Relaxed surfaces of IrCu5As6Ca6 (P-62m)

Miller indices refer to the conventional cell with roughly a = 7.2 Å, c = 8.0 Å. A slab's termination, or an adsorbate's site, needn't be the most stable one. Unless it was free, the lattice is the bulk crystal's, which may come from another functional.

A (11-22) slab (24 As, 24 Ca, 20 Cu and 4 Ir atoms), relaxed in r2SCAN with the first 36 atoms held:
72
Lattice="10.89 0 0 0 12.3674 0 0 0 24.0248" pbc="T T F"
Cu 1.534 0 10.236
As 7.005 2.106 10.206
Cu 1.548 4.11 10.219
Cu 1.548 8.258 10.219
As 7.005 10.262 10.206
As 6.955 6.184 10.264
Ca 9.341 4.181 10.646
Ca 9.341 8.186 10.646
Ca 9.274 0 10.723
Ca 3.901 2.002 10.651
Ca 3.834 6.184 10.728
Ca 3.901 10.365 10.651
Ir 6.208 0 11.124
As 0.763 2.061 11.124
Cu 6.208 4.122 11.124
As 0.763 6.184 11.124
Cu 6.208 8.245 11.124
As 0.763 10.306 11.124
Cu 10.098 2.074 12.915
As 4.665 4.078 12.901
Cu 10.083 6.184 12.932
As 4.665 8.289 12.901
Cu 10.098 10.293 12.915
As 4.614 0 12.96
Ca 7 2.002 13.342
Ca 1.56 4.181 13.347
Ca 1.56 8.186 13.347
Ca 7 10.365 13.342
Ca 1.493 0 13.423
Ca 6.933 6.184 13.419
As 9.312 0 13.819
Cu 3.867 2.061 13.819
As 9.312 4.122 13.819
Ir 3.867 6.184 13.819
As 9.312 8.245 13.819
Cu 3.867 10.306 13.819
As 9.34 0 7.617
As 9.233 4.074 7.576
As 9.233 8.294 7.576
Cu 3.647 2.06 7.653
Cu 3.621 6.184 7.693
Cu 3.647 10.307 7.653
Ca 0.57 2.028 8.025
Ca 0.57 10.34 8.025
Ca 6.244 4.179 8.084
Ca 0.539 6.184 8.077
Ca 6.244 8.189 8.084
Ca 6.202 0 8.204
As 3.012 0 8.258
Cu 8.453 2.016 8.33
As 3.06 4.115 8.313
Ir 8.436 6.184 8.349
As 3.06 8.253 8.313
Cu 8.453 10.351 8.33
Cu 7.728 0 15.627
As 2.272 2.137 15.597
Cu 7.791 4.105 15.647
Cu 7.791 8.262 15.647
As 2.272 10.23 15.597
As 2.305 6.184 15.694
Ca 10.081 1.955 15.969
Ca 4.822 4.207 16.018
Ca 9.999 6.184 15.958
Ca 4.822 8.161 16.018
Ca 10.081 10.412 15.969
Ca 4.717 0 16.148
Ir 1.71 0 16.361
As 6.933 2.061 16.411
Cu 1.607 4.151 16.414
Cu 1.607 8.217 16.414
As 6.933 10.306 16.411
As 7.043 6.184 16.495

A (0001) slab (24 As, 24 Ca, 20 Cu and 4 Ir atoms), relaxed in r2SCAN with the first 30 atoms held:
72
Lattice="7.1403 0 0 0 12.3674 0 0 0 31.4648" pbc="T T F"
Ir 0 0 13.68
As 2.432 0 13.68
Cu 3.57 2.061 13.68
As 5.925 2.106 13.68
Cu 0 4.122 13.68
As 2.354 4.078 13.68
Ir 3.57 6.184 13.68
As 6.002 6.184 13.68
Cu 0 8.245 13.68
As 2.354 8.289 13.68
Cu 3.57 10.306 13.68
As 5.925 10.262 13.68
Ca 4.828 0 15.732
Ca 1.156 2.002 15.732
Ca 4.726 4.181 15.732
Ca 1.258 6.184 15.732
Ca 4.726 8.186 15.732
Ca 1.156 10.365 15.732
As 0 0 17.792
Cu 2.395 0 17.792
As 3.57 2.061 17.792
Cu 5.943 2.074 17.792
As 0 4.122 17.792
Cu 2.373 4.11 17.792
As 3.57 6.184 17.792
Cu 5.965 6.184 17.792
As 0 8.245 17.792
Cu 2.373 8.258 17.792
As 3.57 10.306 17.792
Cu 5.943 10.293 17.792
Ca 4.753 12.35 7.921
Ca 4.827 4.214 7.962
Ca 1.159 10.156 7.958
As 0.007 0.001 9.433
Cu 2.367 0.006 9.544
As 3.549 2.073 9.473
Cu 2.349 4.143 9.524
As 3.578 6.189 9.511
As 3.565 10.279 9.522
Cu 5.971 2.077 9.579
Cu 5.98 6.206 9.626
Cu 2.386 8.188 9.589
Cu 5.933 10.256 9.621
As 0.008 4.122 9.652
As 0.004 8.23 9.688
Ca 1.157 2.031 11.615
Ca 1.27 6.166 11.608
Ca 4.723 8.151 11.621
Ca 4.837 0.005 11.669
Ca 4.719 4.203 11.654
Ca 1.153 10.349 11.679
Ca 1.182 2.011 19.801
Ca 1.242 6.178 19.841
Ca 4.723 8.221 19.834
Ca 4.825 12.354 19.849
Ca 4.741 4.147 19.888
Ca 1.132 10.379 19.854
As 2.403 0.023 21.76
As 5.98 2.072 21.776
As 2.307 8.33 21.817
Ir 3.541 6.228 21.924
Cu 7.099 8.261 21.938
Cu 3.514 10.358 21.937
Ir 7.137 12.323 21.934
Cu 3.654 1.996 21.971
As 2.45 4.021 22.008
Cu 0.053 4.071 21.952
As 5.991 6.113 21.974
As 5.874 10.272 21.978
Ca 1.125 1.837 23.6
Ca 1.298 6.185 23.565
Ca 4.664 8.192 23.573

A (10-11) slab (18 As, 18 Ca, 15 Cu and 3 Ir atoms), relaxed in r2SCAN with the first 21 atoms held:
54
Lattice="7.1403 0 0 3.5702 10.2882 0 0 0 29.4209" pbc="T T F"
As 2.354 1.589 12.027
Cu 7.14 1.616 11.991
Ca 4.726 8.99 12.452
As 3.57 6.14 12.815
Cu 5.965 6.14 12.815
Ca 4.726 3.291 13.178
Cu 3.57 0.377 13.639
As 5.925 0.404 13.603
Ca 8.398 7.786 14.052
Cu 2.373 4.894 14.473
As 7.14 4.902 14.462
Ca 1.156 1.982 14.919
Ir 3.57 9.426 15.286
As 6.002 9.426 15.286
Ca 4.726 6.583 15.653
As 3.57 3.663 16.11
Cu 5.943 3.67 16.099
Ca 4.828 0.778 16.519
Cu 7.14 8.187 16.933
As 9.495 8.161 16.969
Ca 8.296 5.273 17.394
Ca 4.499 2.283 7.745
As 7.096 9.827 7.714
Cu 9.333 9.711 8.158
As 2.397 4.283 8.448
Ca 8.368 7.008 8.387
Cu 7.302 3.892 8.835
Ca 1.326 1.107 9.16
Cu 6.024 8.568 9.434
As 3.662 8.594 9.52
Ca 4.702 5.699 10.003
Ir 3.436 2.951 10.241
As 5.904 2.842 10.367
Ca 4.674 0.013 10.765
As 7.145 7.346 11.148
Cu 9.53 7.421 11.167
Ca 8.381 4.508 11.594
Cu 2.389 2.422 17.776
As 7.134 2.462 17.772
Ca 4.704 9.865 18.09
As 5.96 6.929 18.548
Cu 3.576 6.95 18.567
Ca 4.783 4.07 19.025
As 3.633 1.201 19.367
Cu 5.996 1.167 19.466
Ca 8.323 8.652 19.862
As 2.29 5.803 20.176
Ir 7.008 5.798 20.443
Ca 8.12 2.925 20.628
Cu 2.147 0.173 20.751
As 10.646 10.137 21.1
Ca 4.715 7.47 21.355
Cu 3.541 4.766 21.772
As 5.775 4.569 21.986

A (10-12) slab (18 As, 18 Ca, 15 Cu and 3 Ir atoms), relaxed in r2SCAN:
54
Lattice="7.1403 0 0 0 14.8513 0 0 0 25.285" pbc="T T F"
Ca 4.941 3.66 7.684
As 5.891 6.491 8.06
Cu 3.622 6.179 8.226
Cu 2.042 13.163 8.156
As 7.077 14.019 8.225
Ca 1.076 1.712 8.811
Ca 4.872 9.195 8.774
As 2.356 4.45 9.118
Ir 7.08 4.641 9.085
As 3.691 11.89 9.136
Cu 6.104 12.048 9.082
Ca 1.098 7.367 9.846
Ca 4.737 14.661 9.876
Cu 2.393 10.25 10.243
Cu 3.603 2.79 10.25
As 5.947 2.878 10.429
As 0.024 10.272 10.359
Ca 1.258 13.105 10.932
Ca 4.796 5.694 10.957
Cu 0.011 1.109 11.488
As 2.407 1.186 11.493
As 3.538 8.526 11.474
Cu 5.942 8.594 11.522
Ca 1.176 3.997 12.044
Ca 4.746 11.465 11.994
Cu 2.375 6.829 12.642
As 7.126 6.829 12.642
Ir 3.567 14.254 12.642
As 6.016 14.254 12.642
Ca 1.176 9.66 13.241
Ca 4.746 2.192 13.291
As 3.538 5.131 13.811
Cu 5.942 5.063 13.763
Cu 0.011 12.548 13.797
As 2.407 12.471 13.792
Ca 4.796 7.963 14.328
Ca 1.258 0.552 14.353
As 0.024 3.385 14.926
As 5.947 10.779 14.856
Cu 2.393 3.407 15.042
Cu 3.603 10.867 15.035
Ca 1.098 6.29 15.439
Ca 4.737 13.847 15.409
As 3.691 1.767 16.149
Cu 6.104 1.609 16.203
Ir 7.08 9.016 16.2
As 2.356 9.208 16.167
Ca 4.872 4.462 16.511
Ca 1.076 11.945 16.474
Cu 2.042 0.494 17.129
Cu 3.622 7.478 17.059
As 7.077 14.489 17.06
As 5.891 7.166 17.225
Ca 4.941 9.997 17.601

A (11-23) slab (30 As, 30 Ca, 25 Cu and 5 Ir atoms), relaxed in r2SCAN with the first 32 atoms held:
90
Lattice="12.3674 0 0 6.1837 13.5027 0 0 0 25.7521" pbc="T T F"
Cu 2.061 2.175 11.5
Ir 6.184 2.175 11.5
Cu 10.306 2.175 11.5
Ca 6.184 5.259 11.72
Ca 10.365 5.34 11.658
Ca 14.37 5.34 11.658
Cu 6.184 8.443 11.872
Cu 10.293 8.46 11.858
Cu 14.442 8.46 11.858
As 4.122 7.511 12.587
As 8.245 7.511 12.587
As 12.367 7.511 12.587
Ca 12.367 10.599 12.813
Ca 8.186 10.679 12.751
Ca 16.549 10.679 12.751
As 2.106 0.308 12.934
As 10.262 0.308 12.934
As 6.184 0.246 12.981
Ir 6.184 12.846 13.674
Cu 10.306 12.846 13.674
Cu 14.429 12.846 13.674
Ca 4.181 2.508 13.832
Ca 8.186 2.508 13.832
Ca 12.367 2.427 13.894
Cu 4.11 5.629 14.032
Cu 8.258 5.629 14.032
Cu 12.367 5.611 14.046
As 6.184 4.679 14.761
As 10.306 4.679 14.761
As 14.429 4.679 14.761
Ca 10.365 7.847 14.925
Ca 14.37 7.847 14.925
Cu 4.103 0.14 7.562
Cu 8.265 0.14 7.562
Cu 12.367 0.137 7.631
As 12.367 13.21 8.252
As 8.247 13.367 8.445
As 16.487 13.367 8.445
Ca 1.995 2.796 8.538
Ca 10.372 2.796 8.538
Ca 6.184 2.672 8.638
As 10.265 5.877 8.648
As 14.47 5.877 8.648
As 6.184 5.964 8.709
Cu 4.166 4.96 9.237
Cu 8.201 4.96 9.237
Ir 12.367 4.959 9.258
Ca 4.159 8.071 9.519
Ca 8.208 8.071 9.519
Cu 12.367 11.217 9.543
Ca 12.367 8.052 9.559
Cu 8.248 11.264 9.567
Cu 16.487 11.264 9.567
As 6.184 10.256 10.315
As 10.304 10.285 10.357
As 14.43 10.285 10.357
Ca 10.374 13.455 10.573
Ca 14.36 13.455 10.573
Ca 6.184 13.393 10.663
As 4.08 3.178 10.808
As 8.287 3.178 10.808
As 12.367 3.164 10.888
Ca 6.184 7.778 14.952
As 10.278 11.011 15.171
As 14.457 11.011 15.171
As 6.184 10.976 15.252
Ca 8.175 13.328 15.947
Ca 16.56 13.328 15.947
Ir 12.367 9.967 16.047
Cu 8.254 10.059 15.976
Cu 16.481 10.059 15.976
Ca 12.367 13.234 15.997
Cu 6.184 2.744 16.232
Cu 2.077 2.792 16.261
Cu 10.291 2.792 16.261
As 4.125 1.803 16.854
As 8.242 1.803 16.854
As 12.367 1.875 16.946
Ca 12.367 4.843 16.982
Ca 4.21 4.912 16.994
Ca 8.157 4.912 16.994
As 4.005 8.013 17.326
As 8.363 8.013 17.326
As 12.367 7.918 17.434
Ir 6.184 7.247 17.789
Cu 10.33 7.111 17.978
Cu 14.404 7.111 17.978
Ca 10.372 10.11 17.983
Ca 14.362 10.11 17.983
Ca 6.184 9.877 18.087

A (11-22) slab (18 As, 18 Ca, 15 Cu and 3 Ir atoms), relaxed in RPBE with the first 18 atoms held:
54
Lattice="11.1184 0 0 0 12.598 0 0 0 21.4534" pbc="T T F"
Cu 1.582 0 10.289
As 7.167 2.135 10.261
Cu 1.6 4.184 10.269
As 7.127 6.299 10.307
Cu 1.6 8.414 10.269
As 7.167 10.463 10.261
Ca 4.011 2.034 10.714
Ca 9.552 4.264 10.698
Ca 9.552 8.333 10.698
Ca 4.011 10.563 10.714
Ca 9.478 0 10.783
Ca 3.937 6.299 10.799
Ir 6.36 0 11.193
As 0.801 2.1 11.193
Cu 6.36 4.199 11.193
As 0.801 6.299 11.193
Cu 6.36 8.399 11.193
As 0.801 10.498 11.193
As 9.545 0 7.579
Cu 3.729 2.097 7.593
As 9.448 4.175 7.559
Cu 3.704 6.299 7.631
As 9.448 8.423 7.559
Cu 3.729 10.501 7.593
Ca 0.593 2.057 8.054
Ca 6.377 4.254 8.119
Ca 0.566 6.299 8.105
Ca 6.377 8.344 8.119
Ca 0.593 10.541 8.054
As 3.094 0 8.265
Ca 6.358 0 8.257
As 3.146 4.19 8.313
As 3.146 8.408 8.313
Cu 8.663 2.068 8.354
Ir 8.622 6.299 8.379
Cu 8.663 10.53 8.354
Cu 10.348 2.122 13.049
As 4.716 4.127 12.998
Cu 10.281 6.299 13.036
As 4.716 8.471 12.998
Cu 10.348 10.476 13.049
As 4.766 0 13.107
Ca 1.478 0 13.348
Ca 7.347 2.019 13.428
Ca 1.574 4.302 13.353
Ca 1.574 8.296 13.353
Ca 7.347 10.579 13.428
Ca 7.24 6.299 13.575
Ir 4.166 6.299 13.757
As 9.587 0 13.941
Cu 4.038 2.074 13.862
As 9.468 4.2 13.857
As 9.468 8.398 13.857
Cu 4.038 10.524 13.862

A (11-22) slab (18 As, 18 Ca, 15 Cu and 3 Ir atoms), relaxed in RPBE with the first 30 atoms held:
54
Lattice="11.1184 0 0 0 12.598 0 0 0 21.4534" pbc="T T F"
As 9.545 0 6.329
Cu 3.729 2.097 6.343
As 9.448 4.175 6.309
As 9.448 8.423 6.309
Cu 3.729 10.501 6.343
Cu 3.704 6.299 6.381
Ca 0.593 2.057 6.804
Ca 0.593 10.541 6.804
Ca 6.377 4.254 6.869
Ca 0.566 6.299 6.855
Ca 6.377 8.344 6.869
As 3.094 0 7.015
Ca 6.358 0 7.007
Cu 8.663 2.068 7.104
As 3.146 4.19 7.063
Ir 8.622 6.299 7.129
As 3.146 8.408 7.063
Cu 8.663 10.53 7.104
Cu 1.582 0 9.039
As 7.167 2.135 9.011
Cu 1.6 4.184 9.019
Cu 1.6 8.414 9.019
As 7.167 10.463 9.011
As 7.127 6.299 9.057
Ca 9.552 4.264 9.448
Ca 9.552 8.333 9.448
Ca 9.478 0 9.533
Ca 4.011 2.034 9.464
Ca 3.937 6.299 9.549
Ca 4.011 10.563 9.464
As 0.858 2.105 9.937
As 0.819 6.299 9.893
As 0.858 10.493 9.937
Ir 6.311 0 10.002
Cu 6.346 4.175 10.026
Cu 6.346 8.423 10.026
Cu 10.367 2.125 11.772
As 4.709 4.123 11.794
Cu 10.294 6.299 11.752
As 4.709 8.475 11.794
Cu 10.367 10.473 11.772
As 4.77 0 11.929
Ca 1.486 0 12.1
Ca 1.576 4.319 12.102
Ca 1.576 8.279 12.102
Ca 7.36 2.011 12.19
Ca 7.36 10.587 12.19
Ca 7.255 6.299 12.327
Ir 4.147 6.299 12.516
Cu 4.03 2.073 12.632
As 9.477 4.202 12.589
As 9.477 8.396 12.589
Cu 4.03 10.525 12.632
As 9.606 0 12.673

A (11-22) slab (18 As, 18 Ca, 15 Cu and 3 Ir atoms), relaxed in RPBE with the first 30 atoms held:
54
Lattice="11.1184 0 0 0 12.598 0 0 0 21.4534" pbc="T T F"
As 9.587 0 6.262
Cu 4.038 2.074 6.342
As 9.468 4.2 6.347
As 9.468 8.398 6.347
Cu 4.038 10.524 6.342
Ir 4.166 6.299 6.446
Ca 7.24 6.299 6.628
Ca 7.347 2.019 6.776
Ca 7.347 10.579 6.776
Ca 1.478 0 6.855
Ca 1.574 4.302 6.851
Ca 1.574 8.296 6.851
As 4.766 0 7.096
Cu 10.348 2.122 7.154
As 4.716 4.127 7.206
Cu 10.281 6.299 7.168
As 4.716 8.471 7.206
Cu 10.348 10.476 7.154
Ir 6.36 0 9.011
As 0.801 2.1 9.011
Cu 6.36 4.199 9.011
As 0.801 6.299 9.011
Cu 6.36 8.399 9.011
As 0.801 10.498 9.011
Ca 9.478 0 9.42
Ca 3.937 6.299 9.404
Ca 4.011 2.034 9.489
Ca 9.552 4.264 9.506
Ca 9.552 8.333 9.506
Ca 4.011 10.563 9.489
As 7.091 6.299 9.909
Cu 1.603 0 9.987
As 7.139 2.139 9.972
Cu 1.638 4.183 9.978
Cu 1.638 8.415 9.978
As 7.139 10.459 9.972
Ir 8.619 6.299 11.816
Cu 8.667 2.069 11.851
As 3.149 4.191 11.925
As 3.149 8.407 11.925
Cu 8.667 10.529 11.851
As 3.1 0 11.978
Ca 6.36 0 11.963
Ca 6.375 4.257 12.099
Ca 0.568 6.299 12.099
Ca 6.375 8.341 12.099
Ca 0.597 2.061 12.161
Ca 0.597 10.537 12.161
As 9.554 0 12.621
Cu 3.743 2.098 12.63
As 9.446 4.179 12.643
Cu 3.712 6.299 12.594
As 9.446 8.419 12.643
Cu 3.743 10.5 12.63

A (11-22) slab with C added as an adsorbate (18 As, 1 C, 18 Ca, 15 Cu and 3 Ir atoms), relaxed in RPBE with the first 30 atoms held:
55
Lattice="11.1184 0 0 0 12.598 0 0 0 21.4534" pbc="T T F"
As 9.587 0 6.262
Cu 4.038 2.074 6.342
As 9.468 4.2 6.347
As 9.468 8.398 6.347
Cu 4.038 10.524 6.342
Ir 4.166 6.299 6.446
Ca 7.24 6.299 6.628
Ca 7.347 2.019 6.776
Ca 7.347 10.579 6.776
Ca 1.478 0 6.855
Ca 1.574 4.302 6.851
Ca 1.574 8.296 6.851
As 4.766 0 7.096
Cu 10.348 2.122 7.154
As 4.716 4.127 7.206
Cu 10.281 6.299 7.168
As 4.716 8.471 7.206
Cu 10.348 10.476 7.154
Ir 6.36 0 9.011
As 0.801 2.1 9.011
Cu 6.36 4.199 9.011
As 0.801 6.299 9.011
Cu 6.36 8.399 9.011
As 0.801 10.498 9.011
Ca 9.478 0 9.42
Ca 3.937 6.299 9.404
Ca 4.011 2.034 9.489
Ca 9.552 4.264 9.506
Ca 9.552 8.333 9.506
Ca 4.011 10.563 9.489
As 7.167 6.299 9.848
As 7.179 2.124 9.927
As 7.179 10.474 9.927
Cu 1.608 0 10.006
Cu 1.655 4.194 10.027
Cu 1.655 8.404 10.027
Cu 8.749 2.128 11.828
Cu 8.749 10.47 11.828
Ca 6.399 0 11.921
As 3.108 0 11.993
As 3.186 4.347 11.971
As 3.186 8.251 11.971
Ca 6.267 3.899 12.143
Ca 6.267 8.699 12.143
Ca 0.586 2.1 12.185
Ca 0.651 6.299 12.223
Ir 8.047 6.299 12.213
Ca 0.586 10.497 12.185
As 9.535 0 12.587
Cu 3.669 2.162 12.569
As 9.557 4.292 12.577
As 9.557 8.306 12.577
Cu 3.669 10.436 12.569
Cu 4.478 6.299 12.715
C 6.411 6.299 12.935

A (11-22) slab with C added as an adsorbate (18 As, 1 C, 18 Ca, 15 Cu and 3 Ir atoms), relaxed in RPBE with the first 30 atoms held:
55
Lattice="11.1184 0 0 0 12.598 0 0 0 21.4534" pbc="T T F"
As 9.545 0 6.329
Cu 3.729 2.097 6.343
As 9.448 4.175 6.309
As 9.448 8.423 6.309
Cu 3.729 10.501 6.343
Cu 3.704 6.299 6.381
Ca 0.593 2.057 6.804
Ca 0.593 10.541 6.804
Ca 6.377 4.254 6.869
Ca 0.566 6.299 6.855
Ca 6.377 8.344 6.869
As 3.094 0 7.015
Ca 6.358 0 7.007
Cu 8.663 2.068 7.104
As 3.146 4.19 7.063
Ir 8.622 6.299 7.129
As 3.146 8.408 7.063
Cu 8.663 10.53 7.104
Cu 1.582 0 9.039
As 7.167 2.135 9.011
Cu 1.6 4.184 9.019
Cu 1.6 8.414 9.019
As 7.167 10.463 9.011
As 7.127 6.299 9.057
Ca 9.552 4.264 9.448
Ca 9.552 8.333 9.448
Ca 9.478 0 9.533
Ca 4.011 2.034 9.464
Ca 3.937 6.299 9.549
Ca 4.011 10.563 9.464
As 0.856 6.299 9.906
Ir 6.244 0 10.031
As 0.892 2.106 9.954
Cu 6.324 4.206 9.985
Cu 6.324 8.392 9.985
As 0.892 10.492 9.954
Cu 10.299 6.299 11.722
Cu 10.355 2.096 11.754
Cu 10.355 10.501 11.754
As 4.725 0 12.008
As 4.946 4.208 11.965
As 4.946 8.39 11.965
Ca 1.503 0 12.104
Ca 7.36 1.99 12.188
Ca 1.412 4.266 12.179
Ca 1.412 8.332 12.179
Ca 7.36 10.607 12.188
Ca 7.408 6.299 12.36
Cu 4.089 2.141 12.554
As 9.473 4.183 12.562
As 9.473 8.415 12.562
Cu 4.089 10.457 12.554
As 9.603 0 12.685
Ir 3.936 6.299 12.689
C 2.41 6.299 13.49
